Relaxed structures from a DFT study of COH adsorbed on Al-terminated Al3Ta(110)

They can include metastable forms and reference structures, such as a clean host or a free molecule. Learned potentials proposed many of the starting structures, and made any amorphous part.

A slab (Al66CHOTa18), relaxed in rev-vdW-DF2 with the first 48 atoms held:
87
Lattice="10.8783 0 0 -2.7196 12.8247 0 0 0 25" pbc="T T F"
Al 1.36 2.138 6
Al 4.079 2.138 6
Al 6.799 2.138 6
Al 9.518 2.138 6
Al -1.36 6.412 6
Al 1.36 6.412 6
Al 4.079 6.412 6
Al 6.799 6.412 6
Al -1.36 10.687 6
Al 1.36 10.687 6
Al 4.079 10.687 6
Al 6.799 10.687 6
Al 0 0 7.36
Ta 2.72 0 7.36
Al 5.439 0 7.36
Ta 8.159 0 7.36
Ta 0 4.275 7.36
Al 2.72 4.275 7.36
Ta 5.439 4.275 7.36
Al 8.159 4.275 7.36
Al 0 8.55 7.36
Ta 2.72 8.55 7.36
Al 5.439 8.55 7.36
Ta 8.159 8.55 7.36
Al 1.36 2.138 8.72
Al 4.079 2.138 8.72
Al 6.799 2.138 8.72
Al 9.518 2.138 8.72
Al -1.36 6.412 8.72
Al 1.36 6.412 8.72
Al 4.079 6.412 8.72
Al 6.799 6.412 8.72
Al -1.36 10.687 8.72
Al 1.36 10.687 8.72
Al 4.079 10.687 8.72
Al 6.799 10.687 8.72
Ta 0 0 10.079
Al 2.72 0 10.079
Ta 5.439 0 10.079
Al 8.159 0 10.079
Al 0 4.275 10.079
Ta 2.72 4.275 10.079
Al 5.439 4.275 10.079
Ta 8.159 4.275 10.079
Ta 0 8.55 10.079
Al 2.72 8.55 10.079
Ta 5.439 8.55 10.079
Al 8.159 8.55 10.079
Al 1.357 2.142 11.405
Al 4.083 2.141 11.408
Al 6.806 2.134 11.437
Al -1.355 6.417 11.411
Al 1.363 6.416 11.412
Al 4.079 6.414 11.412
Al 6.798 6.417 11.411
Al -1.359 10.689 11.411
Al 1.358 10.688 11.411
Al 4.078 10.686 11.414
Al 6.799 10.682 11.41
Al 9.513 2.136 11.455
Ta 0.009 4.28 12.778
Ta 5.445 4.28 12.778
Ta 8.159 8.547 12.787
Ta 2.722 8.552 12.781
Ta -0.003 12.822 12.78
Ta 8.158 0.039 12.897
Al 8.161 4.316 12.929
Al 2.727 4.282 13.008
Al 0.004 8.539 13.003
Al 5.439 8.549 13
Al -2.692 12.802 12.964
Al 2.69 12.81 12.971
Al 1.406 2.14 14.048
Al 4.059 2.136 14.052
Al 6.725 2.257 14.113
Al -1.349 6.422 14.063
Al 1.362 6.412 14.052
Al 4.082 6.418 14.051
Al 6.797 6.427 14.059
Al -1.358 10.672 14.054
Al 1.36 10.675 14.055
Al 4.067 10.666 14.06
Al 6.809 10.668 14.058
Al 9.62 2.307 14.163
C 8.225 1.017 14.799
H 5.316 12.395 16.043
O 8.175 0.545 16.096

A slab (Al66CHOTa18), relaxed in rev-vdW-DF2 with the first 48 atoms held:
87
Lattice="10.8783 0 0 -2.7196 12.8247 0 0 0 25" pbc="T T F"
Al 1.36 2.138 6
Al 4.079 2.138 6
Al 6.799 2.138 6
Al 9.518 2.138 6
Al -1.36 6.412 6
Al 1.36 6.412 6
Al 4.079 6.412 6
Al 6.799 6.412 6
Al -1.36 10.687 6
Al 1.36 10.687 6
Al 4.079 10.687 6
Al 6.799 10.687 6
Al 0 0 7.36
Ta 2.72 0 7.36
Al 5.439 0 7.36
Ta 8.159 0 7.36
Ta 0 4.275 7.36
Al 2.72 4.275 7.36
Ta 5.439 4.275 7.36
Al 8.159 4.275 7.36
Al 0 8.55 7.36
Ta 2.72 8.55 7.36
Al 5.439 8.55 7.36
Ta 8.159 8.55 7.36
Al 1.36 2.138 8.72
Al 4.079 2.138 8.72
Al 6.799 2.138 8.72
Al 9.518 2.138 8.72
Al -1.36 6.412 8.72
Al 1.36 6.412 8.72
Al 4.079 6.412 8.72
Al 6.799 6.412 8.72
Al -1.36 10.687 8.72
Al 1.36 10.687 8.72
Al 4.079 10.687 8.72
Al 6.799 10.687 8.72
Ta 0 0 10.079
Al 2.72 0 10.079
Ta 5.439 0 10.079
Al 8.159 0 10.079
Al 0 4.275 10.079
Ta 2.72 4.275 10.079
Al 5.439 4.275 10.079
Ta 8.159 4.275 10.079
Ta 0 8.55 10.079
Al 2.72 8.55 10.079
Ta 5.439 8.55 10.079
Al 8.159 8.55 10.079
Al 1.365 2.133 11.446
Al 4.074 2.134 11.449
Al 6.796 2.143 11.405
Al 9.522 2.143 11.406
Al -1.36 6.416 11.413
Al 1.357 6.416 11.412
Al 4.083 6.417 11.412
Al 6.801 6.416 11.414
Al -1.361 10.686 11.412
Al 1.36 10.686 11.411
Al 4.081 10.689 11.411
Al 6.798 10.689 11.41
Ta -0.001 4.281 12.779
Ta 5.444 4.278 12.78
Ta 2.719 8.549 12.791
Ta 8.16 8.556 12.785
Ta 5.437 12.823 12.777
Ta 2.72 0.038 12.886
Al 2.72 4.306 12.936
Al 8.16 4.283 13.009
Al 5.441 8.541 13.002
Al -0.002 8.561 13.011
Al 2.748 12.809 12.96
Al 8.13 12.811 12.961
Al 6.834 2.138 14.048
Al 9.487 2.138 14.049
Al 1.274 2.254 14.135
Al 4.168 2.257 14.139
Al -1.358 6.42 14.051
Al 1.354 6.429 14.059
Al 4.087 6.423 14.063
Al 6.798 6.414 14.053
Al -1.366 10.692 14.061
Al 1.364 10.69 14.061
Al 4.078 10.677 14.052
Al 6.802 10.678 14.053
C 2.724 1.012 14.815
O 2.717 0.363 16.057
H 2.729 1.027 16.772

A slab (Al66CHOTa18), relaxed in rev-vdW-DF2 with the first 48 atoms held:
87
Lattice="10.8783 0 0 -2.7196 12.8247 0 0 0 25" pbc="T T F"
Al 1.36 2.138 6
Al 4.079 2.138 6
Al 6.799 2.138 6
Al 9.518 2.138 6
Al -1.36 6.412 6
Al 1.36 6.412 6
Al 4.079 6.412 6
Al 6.799 6.412 6
Al -1.36 10.687 6
Al 1.36 10.687 6
Al 4.079 10.687 6
Al 6.799 10.687 6
Al 0 0 7.36
Ta 2.72 0 7.36
Al 5.439 0 7.36
Ta 8.159 0 7.36
Ta 0 4.275 7.36
Al 2.72 4.275 7.36
Ta 5.439 4.275 7.36
Al 8.159 4.275 7.36
Al 0 8.55 7.36
Ta 2.72 8.55 7.36
Al 5.439 8.55 7.36
Ta 8.159 8.55 7.36
Al 1.36 2.138 8.72
Al 4.079 2.138 8.72
Al 6.799 2.138 8.72
Al 9.518 2.138 8.72
Al -1.36 6.412 8.72
Al 1.36 6.412 8.72
Al 4.079 6.412 8.72
Al 6.799 6.412 8.72
Al -1.36 10.687 8.72
Al 1.36 10.687 8.72
Al 4.079 10.687 8.72
Al 6.799 10.687 8.72
Ta 0 0 10.079
Al 2.72 0 10.079
Ta 5.439 0 10.079
Al 8.159 0 10.079
Al 0 4.275 10.079
Ta 2.72 4.275 10.079
Al 5.439 4.275 10.079
Ta 8.159 4.275 10.079
Ta 0 8.55 10.079
Al 2.72 8.55 10.079
Ta 5.439 8.55 10.079
Al 8.159 8.55 10.079
Al 1.359 2.138 11.411
Al 4.078 2.136 11.414
Al 6.799 2.133 11.411
Al 9.52 2.139 11.411
Al 1.363 6.416 11.408
Al 4.087 6.409 11.437
Al 9.515 6.417 11.405
Al -1.357 10.691 11.412
Al 1.36 10.689 11.412
Al 4.078 10.692 11.411
Al 6.804 10.692 11.411
Al 6.793 6.411 11.454
Ta 2.722 0.002 12.781
Ta -0.003 4.273 12.78
Ta 2.725 8.555 12.778
Ta 8.167 8.554 12.778
Ta 5.44 12.822 12.787
Ta 5.438 4.315 12.898
Al 5.441 8.592 12.929
Al 5.439 0 13
Al 2.69 4.26 12.971
Al 8.187 4.254 12.964
Al 0.007 8.556 13.009
Al -2.715 12.814 13.003
Al -1.313 6.414 14.048
Al 1.361 2.126 14.056
Al 4.067 2.116 14.06
Al 6.809 2.118 14.059
Al 9.52 2.122 14.055
Al 1.341 6.412 14.052
Al 4.007 6.533 14.114
Al -1.357 10.687 14.052
Al 1.363 10.693 14.051
Al 4.077 10.701 14.059
Al 6.81 10.697 14.063
Al 6.901 6.58 14.162
C 5.506 5.292 14.799
H 5.311 3.848 16.047
O 5.456 4.823 16.098
